Relaxed surfaces of BaAs4Ta26W20 (P4/mmm)

Miller indices refer to the conventional cell with roughly a = 4.6 Å, c = 42.8 Å. A slab's termination, or an adsorbate's site, needn't be the most stable one. Unless it was free, the lattice is the bulk crystal's, which may come from another functional.

A (001) slab (8 As, 2 Ba, 52 Ta and 40 W atoms), relaxed in r2SCAN+rVV10:
102
Lattice="6.5102 0 0 0 6.5102 0 0 0 58.1901" pbc="T T F"
Ba 0 0 8.139
As 1.624 1.624 10.29
As 4.886 1.624 10.29
As 1.624 4.886 10.29
As 4.886 4.886 10.29
Ta 3.255 0 11.511
Ta 0 3.255 11.511
Ta 3.255 3.255 11.494
Ta 0 0 11.62
Ta 1.636 1.636 13.216
Ta 4.874 1.636 13.216
Ta 1.636 4.874 13.216
Ta 4.874 4.874 13.216
W 0 0 14.756
W 3.255 0 14.756
W 0 3.255 14.756
W 3.255 3.255 14.754
Ta 1.627 1.627 16.376
Ta 4.883 1.627 16.376
Ta 1.627 4.883 16.376
Ta 4.883 4.883 16.376
W 0 0 17.966
W 3.255 0 17.969
W 0 3.255 17.969
W 3.255 3.255 17.966
Ta 1.628 1.628 19.555
Ta 4.882 1.628 19.555
Ta 1.628 4.882 19.555
Ta 4.882 4.882 19.555
W 0 0 21.147
W 3.255 3.255 21.146
W 3.255 0 21.15
W 0 3.255 21.15
Ta 1.627 1.627 22.736
Ta 4.883 1.627 22.736
Ta 1.627 4.883 22.736
Ta 4.883 4.883 22.736
W 0 0 24.325
W 3.255 0 24.327
W 0 3.255 24.327
W 3.255 3.255 24.326
Ta 1.628 1.628 25.916
Ta 4.882 1.628 25.916
Ta 1.628 4.882 25.916
Ta 4.882 4.882 25.916
W 0 0 27.506
W 3.255 0 27.506
W 0 3.255 27.506
W 3.255 3.255 27.506
Ta 1.628 1.628 29.095
Ta 4.883 1.628 29.095
Ta 1.628 4.883 29.095
Ta 4.883 4.883 29.095
W 0 0 30.684
W 3.255 0 30.684
W 0 3.255 30.684
W 3.255 3.255 30.684
Ta 1.627 1.627 32.274
Ta 4.883 1.627 32.274
Ta 1.627 4.883 32.274
Ta 4.883 4.883 32.274
W 0 0 33.864
W 3.255 0 33.863
W 0 3.255 33.863
W 3.255 3.255 33.865
Ta 1.628 1.628 35.454
Ta 4.883 1.628 35.454
Ta 1.628 4.883 35.454
Ta 4.883 4.883 35.454
W 0 0 37.044
W 3.255 0 37.04
W 0 3.255 37.04
W 3.255 3.255 37.043
Ta 1.627 1.627 38.635
Ta 4.883 1.627 38.635
Ta 1.627 4.883 38.635
Ta 4.883 4.883 38.635
W 0 0 40.224
W 3.255 0 40.221
W 0 3.255 40.221
W 3.255 3.255 40.224
Ta 1.628 1.628 41.814
Ta 4.882 1.628 41.814
Ta 1.628 4.882 41.814
Ta 4.882 4.882 41.814
W 0 0 43.436
W 3.255 0 43.434
W 0 3.255 43.434
W 3.255 3.255 43.434
Ta 1.619 1.619 44.974
Ta 4.891 1.619 44.974
Ta 1.619 4.891 44.974
Ta 4.891 4.891 44.974
Ta 3.255 3.255 46.57
Ta 0 0 46.696
Ta 3.255 0 46.679
Ta 0 3.255 46.679
As 1.631 1.631 47.9
As 4.879 1.631 47.9
As 1.631 4.879 47.9
As 4.879 4.879 47.9
Ba 3.255 3.255 50.051

A (001) slab with Ba beyond the crystal's formula (4 As, 2 Ba, 26 Ta and 20 W atoms), relaxed in r2SCAN+rVV10:
52
Lattice="4.6034 0 0 0 4.6034 0 0 0 58.1901" pbc="T T F"
Ba 0 0 8.015
As 2.302 0 10.266
As 0 2.302 10.266
Ta 2.302 2.302 11.503
Ta 0 0 11.572
Ta 2.302 0 13.218
Ta 0 2.302 13.218
W 0 0 14.755
W 2.302 2.302 14.755
Ta 2.302 0 16.376
Ta 0 2.302 16.376
W 0 0 17.967
W 2.302 2.302 17.971
Ta 2.302 0 19.556
Ta 0 2.302 19.556
W 0 0 21.147
W 2.302 2.302 21.152
Ta 2.302 0 22.738
Ta 0 2.302 22.738
W 0 0 24.326
W 2.302 2.302 24.328
Ta 2.302 0 25.917
Ta 0 2.302 25.917
W 0 0 27.506
W 2.302 2.302 27.507
Ta 2.302 0 29.095
Ta 0 2.302 29.095
W 0 0 30.684
W 2.302 2.302 30.683
Ta 2.302 0 32.273
Ta 0 2.302 32.273
W 0 0 33.864
W 2.302 2.302 33.862
Ta 2.302 0 35.452
Ta 0 2.302 35.452
W 0 0 37.043
W 2.302 2.302 37.038
Ta 2.302 0 38.634
Ta 0 2.302 38.634
W 0 0 40.223
W 2.302 2.302 40.219
Ta 2.302 0 41.814
Ta 0 2.302 41.814
W 0 0 43.435
W 2.302 2.302 43.435
Ta 2.302 0 44.972
Ta 0 2.302 44.972
Ta 0 0 46.619
Ta 2.302 2.302 46.687
As 2.302 0 47.925
As 0 2.302 47.925
Ba 0 0 50.175

A (001) slab with As2Ba3Ta26W20 beyond the crystal's formula (14 As, 6 Ba, 104 Ta and 80 W atoms), relaxed in r2SCAN+rVV10:
204
Lattice="4.6034 0 0 0 9.2068 0 0 0 100.5801" pbc="T T F"
Ba 0.033 4.596 8
Ba 2.335 9.2 8.645
As 0.033 2.087 10.144
As 0.033 7.106 10.144
As 2.335 4.596 10.258
Ta 0.033 4.596 11.522
Ta 2.335 2.265 11.557
Ta 2.335 6.927 11.557
Ta 0.033 9.199 11.674
Ta 0.033 2.296 13.218
Ta 2.335 4.596 13.189
Ta 0.033 6.896 13.218
Ta 2.335 9.199 13.23
W 0.033 4.596 14.737
W 2.334 2.299 14.751
W 2.334 6.893 14.751
W 0.033 9.199 14.764
Ta 0.032 2.295 16.38
Ta 2.334 4.596 16.372
Ta 0.032 6.898 16.38
Ta 2.334 9.2 16.393
W 2.334 2.297 17.965
W 0.032 4.596 17.961
W 2.334 6.895 17.965
W 0.032 9.2 17.966
Ta 0.031 2.295 19.555
Ta 2.333 4.596 19.554
Ta 0.031 6.898 19.555
Ta 2.333 9.2 19.559
W 2.332 2.295 21.15
W 0.031 4.597 21.147
W 2.332 6.898 21.15
W 0.031 9.2 21.149
Ta 0.03 2.296 22.737
Ta 2.331 4.597 22.736
Ta 0.03 6.898 22.737
Ta 2.331 9.2 22.736
W 2.33 2.296 24.327
W 0.029 4.597 24.326
W 2.33 6.899 24.327
W 0.029 9.2 24.327
Ta 0.028 2.296 25.916
Ta 2.33 4.597 25.915
Ta 0.028 6.899 25.916
Ta 2.33 9.201 25.915
W 2.329 2.296 27.505
W 0.027 4.598 27.505
W 2.329 6.899 27.505
W 0.027 9.201 27.504
Ta 0.026 2.296 29.093
Ta 2.327 4.598 29.093
Ta 0.026 6.9 29.093
Ta 2.327 9.201 29.093
W 2.326 2.296 30.683
W 0.024 4.598 30.682
W 2.326 6.9 30.683
W 0.024 9.202 30.682
Ta 0.023 2.297 32.272
Ta 2.325 4.598 32.272
Ta 0.023 6.9 32.272
Ta 2.325 9.202 32.272
W 2.323 2.297 33.861
W 0.021 4.599 33.862
W 2.323 6.9 33.861
W 0.021 9.202 33.862
Ta 0.02 2.297 35.451
Ta 2.321 4.599 35.451
Ta 0.02 6.901 35.451
Ta 2.321 9.203 35.451
W 2.32 2.298 37.037
W 0.018 4.6 37.04
W 2.32 6.901 37.037
W 0.018 9.203 37.04
Ta 0.016 2.298 38.632
Ta 2.318 4.6 38.632
Ta 0.016 6.902 38.632
Ta 2.318 9.203 38.632
W 2.316 2.299 40.217
W 0.014 4.6 40.221
W 2.316 6.902 40.217
W 0.014 9.204 40.221
Ta 0.013 2.299 41.811
Ta 2.314 4.601 41.811
Ta 0.013 6.902 41.811
Ta 2.314 9.204 41.811
W 2.312 2.299 43.431
W 0.011 4.601 43.433
W 2.312 6.903 43.431
W 0.011 9.205 43.433
Ta 0.009 2.3 44.971
Ta 2.311 4.601 44.971
Ta 0.009 6.903 44.971
Ta 2.311 9.205 44.971
Ta 0.007 4.602 46.619
Ta 0.007 9.205 46.619
Ta 2.31 2.3 46.679
Ta 2.31 6.903 46.679
As 0.008 2.3 47.898
As 2.308 4.602 47.898
As 0.008 6.904 47.898
As 2.308 9.205 47.898
Ba 0 0 50.29
Ba 0 4.603 50.29
As 2.295 0.002 52.682
As 4.595 2.303 52.682
As 2.295 4.605 52.682
As 4.595 6.906 52.682
Ta 2.294 2.303 53.901
Ta 2.294 6.907 53.901
Ta 4.596 0.002 53.961
Ta 4.596 4.605 53.961
Ta 2.293 0.002 55.609
Ta 4.594 2.304 55.609
Ta 2.293 4.605 55.609
Ta 4.594 6.907 55.609
W 4.593 0.002 57.147
W 2.291 2.304 57.149
W 4.593 4.606 57.147
W 2.291 6.907 57.149
Ta 2.289 0.003 58.769
Ta 4.591 2.304 58.769
Ta 2.289 4.606 58.769
Ta 4.591 6.908 58.769
W 4.589 0.003 60.359
W 2.287 2.305 60.363
W 4.589 4.606 60.359
W 2.287 6.908 60.363
Ta 2.285 0.003 61.948
Ta 4.587 2.305 61.948
Ta 2.285 4.607 61.948
Ta 4.587 6.908 61.948
W 4.585 0.004 63.54
W 2.284 2.306 63.543
W 4.585 4.607 63.54
W 2.284 6.909 63.543
Ta 2.282 0.004 65.129
Ta 4.584 2.306 65.129
Ta 2.282 4.608 65.129
Ta 4.584 6.909 65.129
W 4.582 0.005 66.718
W 2.28 2.306 66.719
W 4.582 4.608 66.718
W 2.28 6.91 66.719
Ta 2.279 0.005 68.308
Ta 4.58 2.307 68.308
Ta 2.279 4.608 68.308
Ta 4.58 6.91 68.308
W 4.579 0.005 69.898
W 2.277 2.307 69.897
W 4.579 4.609 69.898
W 2.277 6.91 69.897
Ta 2.276 0.006 71.487
Ta 4.578 2.307 71.487
Ta 2.276 4.609 71.487
Ta 4.578 6.911 71.487
W 4.577 0.006 73.076
W 2.275 2.308 73.075
W 4.577 4.609 73.075
W 2.275 6.911 73.075
Ta 2.274 0.006 74.665
Ta 4.576 2.308 74.664
Ta 2.274 4.609 74.665
Ta 4.576 6.911 74.664
W 4.575 0.006 76.253
W 2.273 2.308 76.253
W 4.575 4.61 76.254
W 2.273 6.911 76.253
Ta 2.272 0.006 77.844
Ta 4.574 2.309 77.843
Ta 2.272 4.61 77.844
Ta 4.574 6.911 77.843
W 4.573 0.007 79.431
W 2.271 2.309 79.43
W 4.573 4.61 79.433
W 2.271 6.911 79.43
Ta 2.27 0.007 81.021
Ta 4.572 2.309 81.025
Ta 2.27 4.61 81.026
Ta 4.572 6.911 81.025
W 4.571 0.007 82.614
W 2.27 2.311 82.615
W 4.571 4.61 82.619
W 2.27 6.909 82.615
Ta 2.269 0.007 84.187
Ta 4.571 2.309 84.2
Ta 2.269 4.611 84.209
Ta 4.571 6.912 84.2
W 4.571 0.007 85.816
W 2.269 2.314 85.829
W 4.571 4.611 85.843
W 2.269 6.908 85.829
Ta 2.269 0.007 87.351
Ta 4.571 2.311 87.362
Ta 2.269 4.611 87.391
Ta 4.571 6.911 87.362
Ta 4.571 0.007 88.906
Ta 2.269 2.28 89.023
Ta 2.269 6.942 89.023
Ta 4.57 4.611 89.058
As 2.269 4.611 90.322
As 4.57 2.101 90.436
As 4.57 7.12 90.436
Ba 2.269 0.007 91.935
Ba 4.57 4.611 92.581
